Relaxed structures from a DFT study of these cases:
- a regular Si-Si bond with added NH near the interface of nitrided SiO2 on Si(001)
- a regular Si-Si bond near the interface of nitrided SiO2 on Si(001)

They can include metastable forms and reference structures, such as a clean host or a free molecule. Learned potentials proposed many of the starting structures, and made any amorphous part.

A periodic cell (H6N10O79Si169, charge -1, net moment 1 μB), relaxed in HSE06:
264
Lattice="12.1738 0 0 0 12.1738 0 0.1774 0.0424 29.7856" pbc="T T T"
O 0.731 5.755 0.151
O 4.868 9.841 0.185
O 7.211 2.596 0.329
Si 10.698 11.732 0.346
Si 1.611 0.299 0.38
Si 8.759 3.049 0.578
Si 4.015 5.38 0.574
Si 10.761 7.888 0.621
Si 6.362 10.366 0.624
Si 5.777 1.92 0.678
O 1.279 3.403 0.663
Si 3.419 9.281 0.733
Si 8.49 6.996 0.758
Si 0.067 6.34 1.572
Si 9.789 1.262 1.75
Si 1.405 2.207 1.772
Si 10.937 9.887 1.823
Si 4.851 3.667 1.917
Si 8.608 4.963 1.907
Si 3.748 7.293 1.889
Si 7.343 8.647 1.919
Si 6.098 0.04 2.01
Si 2.418 10.94 1.97
Si 11.637 1.844 3.116
Si 10.558 5.443 3.1
Si 1.831 6.76 3.134
Si 8.021 0.618 3.225
Si 6.732 4.325 3.211
Si 3.077 2.973 3.265
Si 5.551 7.921 3.253
Si 9.159 9.294 3.254
Si 0.593 10.309 3.252
Si 4.235 11.648 3.307
Si 9.851 7.334 4.443
Si 0.032 0.029 4.539
Si 7.375 2.476 4.54
Si 11.053 3.652 4.532
Si 2.427 4.889 4.494
Si 6.143 6.109 4.608
Si 1.245 8.512 4.59
Si 4.892 9.766 4.572
Si 3.699 1.25 4.699
Si 8.57 11.034 4.669
Si 9.203 3.083 5.894
Si 0.66 4.28 5.918
Si 4.266 5.494 5.889
Si 8.026 6.725 5.866
Si 11.591 7.927 5.915
Si 3.08 9.14 5.927
Si 6.714 10.387 5.944
Si 1.833 0.626 5.958
Si 5.573 1.864 5.956
Si 10.423 11.619 5.963
Si 7.376 8.538 7.245
Si 6.134 0.028 7.315
Si 9.8 1.273 7.289
Si 1.258 2.472 7.298
Si 4.914 3.694 7.279
Si 8.595 4.91 7.26
Si 12.207 6.109 7.266
Si 3.688 7.312 7.276
Si 11.014 9.761 7.284
Si 2.47 10.962 7.284
Si 7.98 0.632 8.64
Si 3.094 3.07 8.645
Si 6.749 4.319 8.622
Si 10.402 5.516 8.639
Si 1.854 6.715 8.627
Si 5.544 7.928 8.605
Si 9.179 9.155 8.629
Si 0.665 10.35 8.649
Si 4.291 11.583 8.646
Si 11.613 1.873 8.658
Si 0.059 0.019 9.979
Si 3.672 1.231 9.997
Si 7.362 2.472 9.962
Si 11.02 3.709 9.999
Si 2.483 4.91 9.996
Si 6.141 6.137 10.006
Si 9.779 7.335 10.003
Si 1.259 8.524 10.01
Si 4.929 9.746 9.983
Si 8.581 10.972 9.993
Si 5.522 1.851 11.293
Si 9.186 3.105 11.319
Si 3.105 9.114 11.346
Si 6.75 10.375 11.349
Si 10.424 11.567 11.328
Si 1.854 0.617 11.378
Si 0.677 4.281 11.367
Si 4.292 5.565 11.358
Si 7.96 6.742 11.382
Si 11.599 7.93 11.37
Si 9.847 1.265 12.607
Si 4.914 3.693 12.605
Si 6.141 0.054 12.673
Si 1.276 2.457 12.745
Si 8.54 4.884 12.721
Si 12.209 6.089 12.718
Si 7.35 8.571 12.75
Si 11.005 9.76 12.734
Si 2.481 10.924 12.69
Si 3.699 7.36 12.808
Si 8.012 0.767 13.92
Si 3.175 3.053 14.009
Si 6.661 4.279 14.02
Si 10.379 5.464 14.046
Si 4.307 11.551 14.013
Si 11.625 1.766 14.065
Si 1.821 6.692 14.126
Si 9.176 9.205 14.103
Si 0.698 10.26 14.092
Si 5.553 7.988 14.177
Si 3.828 1.226 15.342
Si 8.606 11.186 15.298
Si 7.446 2.551 15.373
Si 2.438 4.793 15.376
Si 6.117 6.056 15.448
Si 9.754 7.269 15.358
Si 0.181 12.098 15.406
Si 4.984 9.885 15.538
Si 1.197 8.478 15.573
Si 10.88 2.974 15.958
Si 5.834 1.318 16.573
Si 8.832 4.125 16.581
Si 6.675 11.235 16.637
Si 10.375 12.035 16.639
Si 1.961 0.865 16.698
Si 4.13 5.789 16.697
Si 7.952 6.771 16.713
Si 0.823 3.731 16.751
Si 11.37 8.044 16.846
Si 3.206 8.872 16.788
N 10.471 1.56 16.949
H 10.816 9.424 16.893
O 3.702 7.335 17.004
O 7.257 8.385 16.987
O 1.534 2.336 17.287
H 10.001 1.838 17.797
H 5.576 1.812 17.954
O 0.752 4.795 17.991
O 2.386 12.083 17.964
O 8.812 3.602 18.202
O 4.221 5.154 18.208
N 10.036 11.281 18.195
N 7.251 10.799 18.283
Si 7.083 9.076 18.443
N 3.037 9.454 18.437
O 0.456 10.419 18.394
Si 1.993 10.76 18.803
Si 8.398 6.663 19.014
O 5.606 8.786 19.019
Si 8.536 11.701 18.988
O 8.313 1.17 19.102
Si 11.184 7.447 19.213
Si 11.234 10.543 19.202
O 8.139 8.261 19.394
Si 8.332 2.769 19.485
Si 0.844 5.204 19.541
O 7.165 5.803 19.611
Si 4.117 8.734 19.594
Si 3.816 5.587 19.722
N 9.953 6.205 19.673
O 0.427 6.774 19.68
O 3.768 7.189 19.932
O 6.848 3.22 19.999
N 10.969 8.996 20.043
O 2.346 5.003 20.098
O 11.884 4.349 20.322
O 2.005 11.029 20.398
O 11.372 11.676 20.377
O 8.767 11.251 20.535
Si 6.527 4.703 20.589
Si 10.357 4.803 20.692
O 4.932 4.914 20.688
N 9.38 3.307 20.787
O 4.058 9.597 20.978
Si 10.096 11.694 21.372
Si 2.928 10.553 21.63
Si 10.709 9.017 21.766
O 7.303 4.959 21.994
O 9.874 0.912 22.065
O 10.469 5.339 22.246
O 9.411 8.187 22.248
Si 9.315 2.398 22.286
O 3.477 11.911 22.313
O 10.423 10.499 22.383
O 12.007 8.501 22.591
O 2.153 9.696 22.75
O 7.859 2.205 23.021
O 5.837 0.502 23.079
O 10.366 3.01 23.338
Si 7.025 5.647 23.418
Si 10.961 4.49 23.533
O 5.425 5.582 23.493
Si 4.305 0.299 23.56
O 0.394 4.451 23.64
O 7.445 7.201 23.574
Si 0.924 9.125 23.605
Si 8.744 8.166 23.729
Si 6.982 1.222 23.974
O 2.875 5.258 24.015
O 3.837 1.746 24.158
O 8.375 9.642 24.321
O 0.365 10.309 24.546
O 7.895 0.064 24.584
O 7.74 4.773 24.583
Si 4.348 5.44 24.649
O 1.374 7.934 24.601
Si 1.554 4.656 24.728
H 9.681 7.551 24.662
O 4.174 11.385 24.754
O 10.328 5.035 24.914
O 10.271 11.443 25.083
O 6.173 1.96 25.213
Si 8.718 10.99 25.16
Si 4.616 2.452 25.423
O 4.643 4.072 25.466
O 4.492 6.776 25.549
O 1.874 3.312 25.558
Si 8.944 4.636 25.659
Si 11.646 10.916 25.73
O 1.103 5.671 25.877
O 5.346 9.38 25.927
Si 0.871 7.239 25.97
Si 4.355 10.653 26.162
O 9.038 3.145 26.28
O 11.475 7.407 26.265
Si 5.239 7.855 26.498
O 0.322 12.044 26.505
O 2.973 10.015 26.731
O 8.362 10.774 26.722
O 6.71 7.349 26.85
N 3.771 2.053 26.897
O 8.691 5.647 26.872
O 11.246 9.856 26.874
Si 2.284 2.935 27.079
O 1.667 7.813 27.238
O 9.191 8.189 27.262
Si 10.788 8.396 27.332
O 4.837 11.756 27.265
O 10.795 1.507 27.493
Si 8.13 7.002 27.512
Si 9.389 2.273 27.605
O 1.151 2.01 27.719
Si 2.846 8.753 27.747
Si 12.232 0.846 27.77
H 7.268 1.348 27.811
O 4.263 7.956 27.787
N 8.232 1.052 27.875
Si 4.203 0.862 28.055
O 2.328 4.23 28.074
Si 8.445 11.553 28.137
O 11.309 8.117 28.82
O 9.531 3.313 28.857
O 9.868 11.338 28.906
O 2.944 0.443 28.987
O 5.339 1.497 29.016
O 7.307 10.856 29.049
O 7.943 6.79 29.087
H 5.092 5.624 29.195
O 2.553 9.202 29.256
N 0.209 0.121 29.356
Si 2.076 4.69 29.626

A periodic cell (H6N10O79Si169, charge -2), relaxed in HSE06:
264
Lattice="12.1738 0 0 0 12.1738 0 0.1774 0.0424 29.7856" pbc="T T T"
O 0.732 5.756 0.152
O 4.868 9.847 0.183
O 7.212 2.601 0.322
Si 1.611 0.303 0.384
Si 10.699 11.736 0.35
Si 8.76 3.053 0.579
Si 4.017 5.386 0.576
Si 10.765 7.893 0.623
Si 6.363 10.369 0.627
Si 5.778 1.924 0.678
O 1.284 3.402 0.657
Si 3.42 9.284 0.736
Si 8.495 7 0.758
Si 0.069 6.343 1.576
Si 9.789 1.267 1.752
Si 1.407 2.212 1.774
Si 10.939 9.892 1.826
Si 4.854 3.672 1.918
Si 8.611 4.967 1.908
Si 3.75 7.298 1.892
Si 7.345 8.65 1.919
Si 6.1 0.045 2.01
Si 2.419 10.944 1.973
Si 11.638 1.851 3.118
Si 10.56 5.449 3.102
Si 1.833 6.766 3.138
Si 8.022 0.625 3.228
Si 6.735 4.332 3.214
Si 3.079 2.982 3.265
Si 5.553 7.927 3.257
Si 9.159 9.3 3.257
Si 0.594 10.316 3.256
Si 4.236 11.656 3.308
Si 9.853 7.341 4.446
Si 0.034 0.038 4.542
Si 7.377 2.483 4.544
Si 11.056 3.66 4.536
Si 2.429 4.896 4.498
Si 6.145 6.115 4.612
Si 1.246 8.52 4.594
Si 4.893 9.774 4.576
Si 3.702 1.26 4.699
Si 8.571 11.042 4.672
Si 9.205 3.091 5.899
Si 0.662 4.289 5.923
Si 4.269 5.502 5.894
Si 8.028 6.733 5.871
Si 11.592 7.936 5.92
Si 3.081 9.149 5.931
Si 6.714 10.397 5.949
Si 1.837 0.639 5.959
Si 5.575 1.874 5.961
Si 10.424 11.628 5.966
Si 7.378 8.548 7.248
Si 6.136 0.04 7.323
Si 9.802 1.282 7.294
Si 1.26 2.48 7.304
Si 4.917 3.703 7.286
Si 8.598 4.919 7.267
Si 12.207 6.117 7.271
Si 3.689 7.321 7.28
Si 11.016 9.771 7.288
Si 2.474 10.976 7.284
Si 7.983 0.646 8.649
Si 6.75 4.33 8.63
Si 10.404 5.526 8.649
Si 1.855 6.725 8.631
Si 5.546 7.934 8.609
Si 9.18 9.164 8.633
Si 0.67 10.367 8.647
Si 11.613 1.886 8.666
Si 3.094 3.081 8.652
Si 4.291 11.594 8.652
Si 12.232 0.03 9.986
Si 3.669 1.241 10.007
Si 7.371 2.489 9.974
Si 11.022 3.718 10.013
Si 2.478 4.918 10.004
Si 6.151 6.15 10.015
Si 9.779 7.348 10.009
Si 1.261 8.542 10.003
Si 4.934 9.755 9.985
Si 8.585 10.983 9.999
Si 5.525 1.862 11.296
Si 9.184 3.137 11.341
Si 3.107 9.123 11.342
Si 10.424 11.582 11.34
Si 1.846 0.635 11.393
Si 0.671 4.31 11.384
Si 4.294 5.575 11.354
Si 7.972 6.735 11.4
Si 11.61 7.945 11.362
Si 6.754 10.381 11.354
Si 9.846 1.284 12.613
Si 4.924 3.708 12.606
Si 6.145 0.062 12.674
Si 12.156 6.115 12.721
Si 11 9.764 12.734
Si 2.478 10.928 12.69
Si 1.255 2.475 12.765
Si 8.622 4.928 12.77
Si 3.698 7.368 12.807
Si 7.363 8.577 12.752
Si 8.014 0.771 13.928
Si 3.178 3.06 14.006
Si 6.693 4.293 13.997
Si 4.307 11.555 14.008
Si 11.606 1.772 14.1
Si 1.806 6.691 14.099
Si 9.187 9.189 14.124
Si 0.698 10.249 14.09
Si 10.501 5.288 14.161
Si 5.561 7.985 14.171
Si 3.816 1.225 15.339
Si 9.784 7.205 15.295
Si 8.611 11.186 15.302
Si 7.43 2.559 15.369
Si 2.431 4.802 15.365
Si 6.126 6.049 15.44
Si 0.168 12.082 15.4
Si 4.984 9.881 15.527
Si 1.19 8.461 15.567
Si 10.845 2.99 15.977
Si 5.825 1.312 16.563
Si 8.84 4.08 16.601
Si 6.674 11.227 16.631
Si 1.937 0.868 16.684
Si 0.799 3.744 16.717
Si 4.13 5.791 16.681
Si 7.99 6.728 16.683
Si 10.379 12.035 16.659
Si 11.347 8.022 16.825
Si 3.201 8.869 16.771
H 10.81 9.407 16.899
N 10.531 1.541 17.003
O 3.708 7.338 17.005
O 7.283 8.361 16.967
O 1.517 2.346 17.258
H 5.569 1.803 17.946
H 10.099 1.814 17.872
O 0.748 4.796 17.977
O 2.364 12.093 17.961
O 8.747 3.577 18.23
O 4.218 5.154 18.198
N 10.025 11.254 18.207
N 7.241 10.774 18.281
Si 7.086 9.045 18.419
N 3.038 9.46 18.424
O 0.451 10.406 18.404
Si 1.989 10.762 18.791
Si 8.393 6.632 18.989
O 5.603 8.757 18.996
Si 8.523 11.669 18.993
O 8.288 1.135 19.134
Si 11.175 7.425 19.198
Si 11.226 10.521 19.204
O 8.127 8.227 19.387
Si 8.302 2.734 19.504
Si 0.838 5.189 19.526
O 7.162 5.768 19.594
Si 4.115 8.725 19.571
Si 3.808 5.583 19.708
N 9.945 6.179 19.668
O 0.416 6.756 19.685
O 3.752 7.186 19.926
N 10.964 8.973 20.045
O 6.825 3.186 20.051
O 2.34 4.992 20.09
O 11.881 4.326 20.312
O 2.011 11.031 20.39
O 11.364 11.652 20.387
O 8.755 11.215 20.543
Si 6.516 4.69 20.586
Si 10.352 4.779 20.678
O 4.922 4.917 20.685
N 9.373 3.281 20.793
O 4.063 9.587 20.962
Si 10.083 11.666 21.374
Si 2.936 10.544 21.614
Si 10.71 8.995 21.762
O 7.296 4.966 21.991
O 9.857 0.881 22.079
O 10.467 5.314 22.238
Si 9.32 2.377 22.287
O 9.418 8.161 22.259
O 3.487 11.898 22.31
O 10.416 10.474 22.39
O 12.011 8.489 22.597
O 2.157 9.693 22.742
O 7.867 2.201 23.04
O 5.842 0.497 23.083
O 10.38 2.984 23.337
Si 7.023 5.648 23.414
Si 10.962 4.47 23.522
O 5.423 5.583 23.495
Si 4.309 0.29 23.557
O 0.397 4.441 23.637
O 7.438 7.202 23.583
Si 0.929 9.124 23.599
Si 8.746 8.156 23.734
Si 6.985 1.216 23.981
O 2.875 5.259 24.018
O 3.838 1.737 24.157
O 8.38 9.633 24.327
O 0.373 10.309 24.543
O 7.892 0.054 24.596
O 7.737 4.774 24.581
O 1.385 7.939 24.604
Si 1.553 4.654 24.725
Si 4.348 5.437 24.651
H 9.671 7.538 24.676
O 4.178 11.38 24.755
O 10.329 5.019 24.904
O 10.274 11.44 25.083
O 6.171 1.953 25.219
Si 8.723 10.983 25.163
Si 4.615 2.446 25.421
O 4.642 4.066 25.462
O 1.876 3.312 25.558
O 4.494 6.769 25.557
Si 8.944 4.633 25.652
Si 11.652 10.915 25.726
O 1.099 5.671 25.872
O 5.349 9.377 25.931
Si 0.876 7.24 25.967
Si 4.357 10.65 26.164
O 9.033 3.143 26.28
O 11.481 7.41 26.262
Si 5.243 7.851 26.501
O 0.324 12.046 26.503
O 2.975 10.01 26.733
O 8.371 10.769 26.726
N 3.769 2.051 26.896
O 8.699 5.648 26.864
O 6.715 7.348 26.852
O 11.254 9.857 26.873
Si 2.285 2.936 27.08
O 1.673 7.807 27.238
O 9.198 8.189 27.262
Si 10.794 8.397 27.332
O 4.837 11.754 27.266
O 10.794 1.507 27.489
Si 8.137 7 27.51
Si 9.387 2.273 27.605
O 1.148 2.014 27.717
Si 12.232 0.846 27.77
H 7.267 1.345 27.819
O 4.268 7.955 27.791
Si 2.849 8.749 27.75
N 8.233 1.05 27.875
Si 4.203 0.862 28.057
O 2.33 4.233 28.073
Si 8.448 11.552 28.139
O 11.315 8.119 28.819
O 9.532 3.313 28.855
O 9.871 11.339 28.907
O 2.943 0.446 28.986
O 5.34 1.499 29.015
O 7.308 10.856 29.049
O 7.952 6.786 29.084
H 5.09 5.629 29.194
O 2.555 9.201 29.257
N 0.209 0.124 29.355
Si 2.079 4.694 29.628
